Relaxed crystal structures

Ho4SnSe3 (I4/mmm), relaxed in r2SCAN+rVV10:
{"group": "I4/mmm", "cell": {"a": 5.813, "c": 11.631}, "sites": [["Ho", "4c", 0, 0.5, 0], ["Ho", "4e", 0, 0, 0.253], ["Sn", "2a", 0, 0, 0], ["Se", "2b", 0, 0, 0.5], ["Se", "4d", 0, 0.5, 0.25]]}
